Relaxed surfaces of Ca3Zr2O7 (Cmcm)

Miller indices refer to the conventional cell with roughly a = 20.1 Å, b = 5.8 Å, c = 5.8 Å. A slab's termination, or an adsorbate's site, needn't be the most stable one. Unless it was free, the lattice is the bulk crystal's, which may come from another functional.

A (001) slab (12 Ca, 28 O and 8 Zr atoms), relaxed in r2SCAN with the first 20 atoms held:
48
Lattice="5.7528 0 0 -2.8764 9.9236 0 0 0 26.4962" pbc="T T F"
O 2.131 0 11.814
Ca 4.478 0 11.814
Zr 1.467 2.013 11.814
Ca 4.352 3.816 11.814
O 0.846 3.986 11.814
O 3.723 5.938 11.814
Ca 1.476 6.108 11.814
Zr -1.409 7.91 11.814
O 0 1.515 13.248
O 2.876 2.528 13.248
O 0 7.395 13.248
O 2.876 8.409 13.248
Ca 1.275 0 14.683
O 3.622 0 14.683
Zr 4.286 2.013 14.683
Ca 1.401 3.816 14.683
O -0.846 3.986 14.683
O 2.03 5.938 14.683
Ca -1.476 6.108 14.683
Zr 1.409 7.91 14.683
O 0.44 1.911 8
O -0.632 7.871 7.997
O 1.892 6.023 8.696
O 3.842 0.055 8.836
Zr 1.099 7.886 8.851
Ca 1.494 0.082 8.999
Zr 4.512 2.004 8.983
Ca 1.227 3.876 9.01
Ca -1.686 6.223 9.149
O -1.061 4.041 9.291
O 2.582 2.315 10.1
O 2.999 8.32 10.226
O 0.148 7.414 10.528
O -0.252 1.592 10.638
O 3.129 8.332 15.858
O 2.729 2.51 15.968
O -0.122 1.604 16.27
O 0.294 7.608 16.396
O 3.938 5.883 17.206
Ca 4.562 3.7 17.347
Ca 1.65 6.048 17.486
Zr -1.636 7.919 17.514
Ca 1.383 9.842 17.498
Zr 1.778 2.037 17.645
O -0.966 9.869 17.661
O 0.985 3.9 17.8
O 3.509 2.052 18.499
O 2.436 8.013 18.496

A (001) slab (12 Ca, 28 O and 8 Zr atoms), relaxed in r2SCAN with the first 24 atoms held:
48
Lattice="5.7528 0 0 -2.8764 9.9236 0 0 0 25.0617" pbc="T T F"
Ca 1.275 0 10.379
O 3.622 0 10.379
Zr 4.286 2.013 10.379
Ca 1.401 3.816 10.379
O -0.846 3.986 10.379
O 2.03 5.938 10.379
Ca -1.476 6.108 10.379
Zr 1.409 7.91 10.379
O 0 1.515 11.814
O 2.876 2.528 11.814
O 0 7.395 11.814
O 2.876 8.409 11.814
O 2.131 0 13.248
Ca 4.478 0 13.248
Zr 1.467 2.013 13.248
Ca 4.352 3.816 13.248
O 0.846 3.986 13.248
O 3.723 5.938 13.248
Ca 1.476 6.108 13.248
Zr -1.409 7.91 13.248
O 0 1.515 14.683
O 2.876 2.528 14.683
O 0 7.395 14.683
O 2.876 8.409 14.683
O 1.959 0 7.496
Zr 1.427 2.006 7.468
Zr -1.449 7.917 7.468
Ca 4.445 3.832 7.727
O 0.951 3.958 7.689
O 3.827 5.965 7.689
Ca 1.569 6.092 7.727
Ca 4.238 0 7.751
O 2.875 2.417 8.915
O -0.002 7.506 8.915
O 0.045 1.54 8.961
O 2.921 8.383 8.961
O -0.829 4.019 15.728
O 2.048 5.904 15.728
Ca 1.46 0 16.048
Zr 4.585 1.921 16.246
Ca 1.553 3.712 16.176
Ca -1.323 6.211 16.176
Zr 1.708 8.003 16.246
O 3.763 0 16.386
O 3.989 3.893 16.899
O 1.112 6.03 16.899
O 0.527 1.844 17.174
O 3.404 8.08 17.174

A (111) slab (18 Ca, 42 O and 12 Zr atoms), relaxed in r2SCAN with the first 26 atoms held:
72
Lattice="8.1253 0 0 2.0365 10.1293 0 0 0 26.7571" pbc="T T F"
O 8.105 5.616 11.287
O 4.042 6.608 11.49
Ca 2.126 8.116 11.681
Ca 5.958 8.069 11.907
O 4.042 9.577 12.098
O 6.068 0.44 12.301
Ca 8.126 1.707 12.533
Ca 4.01 1.696 12.585
O 4.456 3.864 12.575
O 2.005 5.208 13.277
O 8.59 7.783 13.305
O 7.68 3.697 13.394
Zr 4.016 5.709 13.4
Zr 8.12 5.717 13.36
O 6.068 6.201 13.48
O 6.068 9.169 14.088
O 2.419 1.545 14.174
Zr 4.016 9.654 14.208
Zr 8.12 9.662 14.168
O 8.094 0.033 14.291
O 3.546 7.587 14.263
O 5.644 1.377 14.993
Ca 1.974 3.534 15.035
Ca 6.089 3.545 14.983
O 4.031 4.801 15.267
O 8.094 5.794 15.47
O 8.188 7.459 7.588
O 5.839 0.341 8.171
Ca 6.438 8.697 8.15
Ca 9.838 8.791 8.166
O 2.111 1.297 8.318
Ca 4.174 2.342 8.703
Ca 8.256 2.42 8.818
O 8.694 4.49 8.869
O 4.227 8.532 8.969
Zr 8.128 6.32 9.242
O 6.03 6.277 9.319
O 3.818 4.46 9.467
Zr 4.024 6.448 9.507
O 2.007 6.962 9.617
O 6.317 2.409 10.045
Zr 2.007 0.326 10.059
O 10.094 10.013 10.105
Zr 6.021 0.33 10.221
O 7.576 8.443 10.205
O 3.969 0.775 10.409
O 1.433 2.165 10.876
Ca 1.933 4.343 10.9
Ca 6.045 4.371 11.025
Ca 6.26 7.313 15.812
Ca 1.868 7.159 15.875
O 8.194 8.726 16.024
O 4.077 9.939 16.289
Ca 7.964 0.797 16.493
Ca 4.191 0.958 16.729
O 8.644 2.89 16.667
O 6.11 4.398 17.158
O 2.066 5.11 17.211
Zr 4.075 4.95 17.27
Zr 8.126 4.89 17.536
O 4.408 6.889 17.495
O 2.067 8.651 17.743
O 6.147 9.039 17.764
Zr 8.157 8.784 18.032
Zr 4.089 8.976 18.037
O 6.22 0.74 18.06
O 3.912 3.034 18.109
O 7.876 6.803 18.166
Ca 1.747 2.575 18.739
Ca 6.111 2.771 18.852
O 1.877 0.428 19.123
O 8.055 3.815 19.216

A (100) slab (12 Ca, 28 O and 8 Zr atoms), relaxed in r2SCAN with the first 20 atoms held:
48
Lattice="5.7528 0 0 0 5.7381 0 0 0 32.9152" pbc="T T F"
O 0 0 13.011
O 0 2.869 13.011
Zr 4.286 1.435 13.509
Zr 1.467 4.304 13.509
O 2.876 0 14.024
O 2.876 2.869 14.024
Ca 1.401 1.435 15.312
Ca 4.352 4.304 15.312
O 4.906 1.435 15.482
O 0.846 4.304 15.482
O 2.03 1.435 17.434
O 3.723 4.304 17.434
Ca 4.277 1.435 17.603
Ca 1.476 4.304 17.603
O 0 0 18.891
O 0 2.869 18.891
Zr 1.409 1.435 19.406
Zr 4.343 4.304 19.406
O 2.876 0 19.905
O 2.876 2.869 19.905
O 4.924 1.435 7.549
O 0.828 4.304 7.549
Ca 1.318 1.435 7.752
Ca 4.434 4.304 7.752
O 2.876 0 8.922
O 2.876 2.869 8.922
Zr 4.28 1.435 9.462
Zr 1.473 4.304 9.462
O 0 0 9.973
O 0 2.869 9.973
Ca 1.272 1.435 11.513
O 3.613 1.435 11.5
O 2.14 4.304 11.5
Ca 4.481 4.304 11.513
O 0.737 1.435 21.415
Ca 4.148 1.435 21.402
Ca 1.605 4.304 21.402
O 5.016 4.304 21.415
O 2.876 0 22.943
O 2.876 2.869 22.943
Zr 1.404 1.435 23.453
Zr 4.349 4.304 23.453
O 0 0 23.993
O 0 2.869 23.993
Ca 4.195 1.435 25.164
Ca 1.558 4.304 25.164
O 2.048 1.435 25.367
O 3.705 4.304 25.367

A (011) slab (36 Ca, 84 O and 24 Zr atoms), relaxed in r2SCAN with the first 48 atoms held:
144
Lattice="8.1253 0 0 0 19.8472 0 0 0 26.1546" pbc="T T F"
O 2.501 0 11.573
O 6.492 3.986 11.644
O 6.492 15.861 11.644
Ca 2.126 9.924 11.947
Zr 2.031 2.013 12.041
Ca 2.037 6.108 12.035
Ca 2.037 13.74 12.035
Zr 2.031 17.834 12.041
O 8.105 1.515 12.062
Zr 6.053 2.013 12.082
O 4.042 2.528 12.062
Ca 6.047 6.108 12.088
O 8.105 7.395 12.062
O 4.042 8.409 12.062
O 4.042 11.438 12.062
O 8.105 12.452 12.062
Ca 6.047 13.74 12.088
O 4.042 17.319 12.062
Zr 6.053 17.834 12.082
O 8.105 18.332 12.062
Ca 5.958 9.924 12.177
O 1.592 3.986 12.48
O 1.592 15.861 12.48
O 5.583 0 12.551
O 0.464 9.924 13.604
O 4.456 5.938 13.675
O 4.456 13.909 13.675
Ca 0.089 0 13.978
O 2.005 1.515 14.093
O 6.068 2.528 14.093
Ca 0 3.816 14.067
Ca 4.01 3.816 14.119
O 2.005 7.395 14.093
Zr 4.016 7.91 14.113
Zr 8.12 7.91 14.073
O 6.068 8.409 14.093
O 6.068 11.438 14.093
Zr 4.016 11.937 14.113
Zr 8.12 11.937 14.073
O 2.005 12.452 14.093
Ca 0 16.031 14.067
Ca 4.01 16.031 14.119
O 6.068 17.319 14.093
O 2.005 18.332 14.093
Ca 3.921 0 14.208
O 7.68 5.938 14.511
O 7.68 13.909 14.511
O 3.546 9.924 14.582
O 6.175 0 7.369
O 2.533 3.978 7.812
O 2.533 15.869 7.812
O 8.108 2.28 7.935
O 8.108 17.567 7.935
O 4.158 7.383 7.977
O 7.891 8.374 8.002
O 7.891 11.474 8.002
O 4.158 12.464 7.977
Zr 6.095 1.903 8.071
Zr 1.993 2.087 8.097
Ca 6.172 6.172 8.124
Ca 6.172 13.676 8.124
Zr 1.993 17.76 8.097
Zr 6.095 17.944 8.071
Ca 2.222 6.04 8.235
Ca 6.283 9.924 8.221
Ca 2.222 13.807 8.235
Ca 1.496 9.924 8.255
O 4.064 1.782 8.4
O 4.064 18.066 8.4
O 1.864 0 8.466
O 5.937 3.992 8.47
O 5.937 15.855 8.47
O 0.237 5.933 9.387
O 0.237 13.914 9.387
O 4.451 9.924 9.546
Ca 4.041 0 9.837
Ca 4.062 3.769 9.808
Ca 4.062 16.078 9.808
Ca 7.921 3.78 9.897
Zr 4.035 7.909 9.926
Zr 4.035 11.938 9.926
Ca 7.921 16.067 9.897
O 6.254 1.481 10.014
O 1.817 2.469 10.037
Zr 8.048 7.854 10.016
O 1.944 8.404 9.981
O 1.944 11.443 9.981
Zr 8.048 11.993 10.016
O 1.817 17.378 10.037
O 6.254 18.367 10.014
O 6.018 7.361 10.117
O 6.018 12.486 10.117
Ca 0.089 0 10.172
O 3.439 5.921 10.283
O 3.439 13.926 10.283
O 7.523 9.924 10.363
O 6.649 0 15.792
O 2.608 4.003 15.872
O 2.608 15.845 15.872
O 0.029 2.563 16.038
Ca 5.959 9.924 15.982
O 0.029 17.285 16.038
Zr 6.124 2.069 16.139
O 4.23 7.455 16.118
O 7.919 8.443 16.141
O 7.919 11.404 16.141
O 4.23 12.392 16.118
Zr 6.124 17.778 16.139
O 4.104 1.519 16.174
Zr 2.013 2.015 16.229
Zr 2.013 17.832 16.229
O 4.104 18.328 16.174
Ca 6.251 6.144 16.257
Ca 1.985 6.154 16.346
Ca 2.006 9.924 16.318
Ca 1.985 13.693 16.346
Ca 6.251 13.703 16.257
O 1.597 0 16.609
O 5.81 3.99 16.768
O 5.81 15.857 16.768
O 0.11 5.931 17.685
O 4.183 9.924 17.689
O 0.11 13.916 17.685
O 1.983 8.142 17.755
O 1.983 11.705 17.755
Ca 4.551 0 17.899
Ca 7.89 0 17.933
Ca 3.825 3.883 17.92
Ca 3.825 15.964 17.92
Ca 8 3.752 18.031
Ca 8 16.095 18.031
Zr 4.054 7.836 18.057
Zr 8.078 8.021 18.083
Zr 8.078 11.826 18.083
Zr 4.054 12.011 18.057
O 6.281 1.55 18.152
O 1.889 2.541 18.178
O 6.065 7.644 18.22
O 6.065 12.204 18.22
O 1.889 17.306 18.178
O 6.281 18.297 18.152
O 3.514 5.945 18.343
O 3.514 13.902 18.343
O 7.997 9.924 18.785

A (511) slab (24 Ca, 56 O and 16 Zr atoms), relaxed in r2SCAN with the first 38 atoms held:
96
Lattice="8.1253 0 0 2.0573 14.1998 0 0 0 25.8161" pbc="T T F"
O 4.042 6.292 11.1
O 4.052 12.023 11.152
Ca 1.974 0.866 11.397
Ca 6.089 0.903 11.36
Ca 4.162 9.594 11.408
Zr 6.053 6.637 11.482
Zr 2.031 6.666 11.454
Zr 2.001 12.357 11.523
Zr 6.104 12.386 11.495
Ca 4.01 3.92 11.617
Ca 8.126 3.958 11.58
Ca 7.994 9.429 11.569
O 8.105 7 11.824
O 8.115 12.731 11.877
O 6.068 4.839 12.519
O 2.419 2.666 12.604
O 2.501 8.408 12.566
O 6.078 10.57 12.572
O 2.44 14.049 12.628
O 5.644 2.068 13.188
O 2.005 5.547 13.244
O 5.583 7.709 13.25
O 5.665 13.451 13.212
O 2.016 11.278 13.297
O 8.094 3.386 13.939
O 8.105 9.117 13.992
Ca 8.215 6.688 14.247
Ca 4.074 12.197 14.199
Ca 8.083 12.159 14.236
Zr 1.98 3.731 14.321
Zr 6.083 3.76 14.293
Zr 2.031 9.48 14.334
Ca 4.053 1.052 14.419
Ca 3.921 6.523 14.408
Zr 6.053 9.451 14.362
Ca 8.062 1.014 14.456
O 4.031 4.094 14.664
O 4.042 9.825 14.716
O 3.897 4.821 7.786
O 5.96 7.762 7.792
O 1.926 11.388 7.77
O 5.895 13.223 7.87
O 8.031 3.173 8.03
O 6.092 0.795 8.39
Ca 5.778 3.884 8.418
O 8.14 9.209 8.413
Ca 8.194 12.537 8.49
Ca 2.259 3.703 8.634
Zr 4.023 0.783 8.704
O 1.989 1.211 8.688
Ca 4.158 6.713 8.708
Ca 7.954 6.899 8.669
Zr 6.102 9.459 8.728
Ca 3.862 12.336 8.667
Zr 8.045 1.383 8.789
Zr 1.94 9.714 8.783
O 4.074 9.889 8.91
O 2.041 7.643 9.483
O 4.315 2.678 9.715
O 1.994 13.474 9.723
O 6.495 5.595 9.766
O 6.693 11.242 9.805
O 4.02 0.032 10.535
O 1.69 4.899 10.457
O 6.066 8.507 10.488
O 7.937 1.986 10.64
O 1.662 10.48 10.571
O 6.422 5.638 15.245
O 8.272 14.131 15.176
O 2.007 1.885 15.281
O 2.018 7.61 15.328
O 6.394 11.218 15.359
O 1.39 4.875 16.011
O 1.588 10.522 16.05
O 6.089 2.643 16.094
O 3.769 13.439 16.102
O 6.043 8.474 16.333
O 4.01 6.228 16.906
Zr 6.106 0.535 17.027
Zr 6.144 6.403 17.033
O 4.037 0.706 17.128
Zr 2.003 1.134 17.112
Ca 4.221 3.781 17.149
Zr 1.981 6.658 17.088
Ca 8.255 9.218 17.147
Ca 3.926 9.404 17.108
Ca 5.824 12.414 17.182
Ca 8.015 3.58 17.326
O 8.06 1.122 17.426
O 8.069 6.908 17.403
Ca 2.306 12.233 17.398
O 8.178 12.944 17.786
O 2.189 2.894 17.946
O 6.158 4.729 18.046
O 2.124 8.355 18.024
O 4.186 11.296 18.03

A (311) slab (18 Ca, 42 O and 12 Zr atoms), relaxed in r2SCAN with the first 28 atoms held:
72
Lattice="8.1253 0 0 -2.0157 11.6453 0 0 0 26.2219" pbc="T T F"
Ca 6.047 0.939 11.137
Ca 2.037 0.966 11.092
Ca 6.11 9.596 11.623
Ca 1.994 9.568 11.668
O -0.021 2.05 11.788
O -0.506 5.012 11.797
O 2.016 6.558 12.173
O 4.042 2.914 12.318
Zr 4.067 6.994 12.416
O 2.44 11.609 12.4
Zr -0.036 6.973 12.451
O 6.078 7.422 12.703
Ca 2.126 4.265 13.013
O 0.403 8.883 13.11
O 5.665 11.172 13.112
Ca 5.958 4.144 13.209
O 2.005 0.987 13.519
Zr -0.006 1.436 13.771
Zr 4.016 1.415 13.806
O 3.628 8.445 13.822
O 4.042 5.495 13.904
O 6.068 1.851 14.049
O 0.464 3.397 14.425
O -0.021 6.359 14.434
Ca -0.042 10.458 14.599
Ca 4.074 10.486 14.554
Ca 6.047 7.442 15.13
Ca 2.037 7.47 15.085
O 0.006 10.633 7.621
Ca 0.096 0.086 7.933
Ca 2.04 11.54 8.247
O 4.195 10.866 8.349
O 3.389 7.157 8.404
O -0.006 5.038 8.944
O 6.088 8.608 9.032
Zr 4.001 8.849 9.001
Zr -0.062 9.269 9.077
O 0.503 1.74 9.187
O 1.992 9.543 9.347
Ca 1.856 6.119 9.749
O 3.9 1.516 9.786
Ca 6.429 6.198 9.78
Zr 0.009 3.443 10.131
O 6.063 3.183 10.196
Zr 4.085 3.45 10.411
O 0.102 7.605 10.415
O -0.393 10.551 10.5
O 2.076 3.875 10.598
O 4.466 5.513 10.927
O 4.053 8.657 11.042
O 2.015 11.397 15.18
O 3.618 2.895 15.295
O 6.008 4.534 15.624
O 6.461 9.504 15.722
O 7.982 0.804 15.807
Zr 3.999 4.959 15.811
O 2.021 5.226 16.026
Zr -0.051 4.966 16.091
Ca 1.655 2.211 16.442
O 4.184 6.893 16.436
Ca 6.228 2.29 16.473
O 4.076 10.511 16.875
O -0.544 6.669 17.035
Zr 6.13 10.785 17.145
Zr 2.067 11.205 17.221
O -0.02 11.447 17.19
O -0.036 3.371 17.277
O 4.694 1.252 17.818
O 1.873 9.189 17.873
Ca 4.028 8.515 17.975
Ca -0.138 8.323 18.289
O 6.062 9.422 18.6
